Relaxed structures: Cd0.125Zn0.875O/ZnO on Cd0.125Zn0.875O(0001)

Each layer is strained to the substrate's lattice, and an alloy is one quasirandom cell.

A superlattice of the two layers (Cd3O48Zn45), relaxed in r2SCAN:
96
Lattice="6.548 0 0 -3.274 5.6707 0 0 0 31.2192" pbc="T T T"
O 0 1.766 0.655
O 3.274 1.889 0.74
O -1.752 4.798 0.651
O 1.752 4.798 0.651
Zn 1.632 0.949 1.335
Zn 4.916 0.949 1.335
Zn 3.274 3.783 1.323
Cd 0 3.79 1.38
O 1.631 0.94 3.331
O 4.918 0.94 3.331
O 3.274 3.782 3.312
O 0 3.773 3.565
Zn 3.274 1.892 3.911
Zn 0 1.852 4.004
Zn -1.672 4.735 3.984
Zn 1.673 4.735 3.984
O 3.274 1.905 5.889
O 0 1.874 5.993
O -1.661 4.725 5.957
O 1.662 4.725 5.957
Zn 1.669 0.945 6.53
Zn 4.88 0.945 6.531
Zn 0 3.795 6.506
Zn 3.274 3.762 6.574
O 1.769 0.895 8.489
O 4.779 0.895 8.489
O 0 3.911 8.492
O 3.274 3.759 8.563
Zn -1.65 4.734 9.138
Zn 1.65 4.734 9.138
Cd 0 1.879 9.21
Zn 3.274 1.891 9.223
O -1.759 4.806 11.117
O 1.759 4.805 11.117
O 3.274 1.889 11.233
O 0 1.779 11.389
Zn 3.274 3.787 11.824
Zn 1.664 0.929 11.894
Zn 4.884 0.929 11.894
Cd 0 3.856 11.922
O 3.274 3.773 13.832
O 1.651 0.919 13.887
O 4.897 0.919 13.887
O 0 3.771 14.105
Zn 0 1.84 14.504
Zn 3.274 1.89 14.484
Zn -1.673 4.719 14.537
Zn 1.673 4.719 14.538
O 0 1.867 16.492
O 3.274 1.889 16.47
O -1.653 4.723 16.512
O 1.653 4.723 16.512
Zn 1.642 0.945 17.089
Zn 4.906 0.945 17.09
Zn 0 3.77 17.055
Zn 3.274 3.765 17.113
O 0 3.778 19.048
O 1.64 0.945 19.07
O 4.907 0.945 19.07
O 3.274 3.773 19.087
Zn 0 1.892 19.652
Zn 3.274 1.885 19.674
Zn -1.631 4.723 19.654
Zn 1.631 4.723 19.654
O 0 1.892 21.633
O -1.635 4.726 21.636
O 1.635 4.726 21.635
O 3.274 1.889 21.651
Zn 1.633 0.944 22.227
Zn 4.915 0.944 22.227
Zn 0 3.78 22.228
Zn 3.274 3.785 22.224
O 1.633 0.944 24.206
O 4.915 0.944 24.206
O 0 3.782 24.208
O 3.274 3.786 24.205
Zn 0 1.893 24.801
Zn 3.274 1.892 24.776
Zn -1.636 4.726 24.8
Zn 1.636 4.726 24.8
O 0 1.895 26.78
O 3.274 1.893 26.751
O -1.635 4.726 26.779
O 1.635 4.726 26.779
Zn 1.644 0.951 27.352
Zn 4.904 0.951 27.352
Zn 0 3.783 27.377
Zn 3.274 3.775 27.354
O 1.65 0.96 29.326
O 4.897 0.959 29.326
O 3.274 3.768 29.329
O 0 3.787 29.366
Zn 0 1.877 29.911
Zn -1.654 4.742 29.907
Zn 1.654 4.741 29.907
Zn 3.274 1.893 29.96
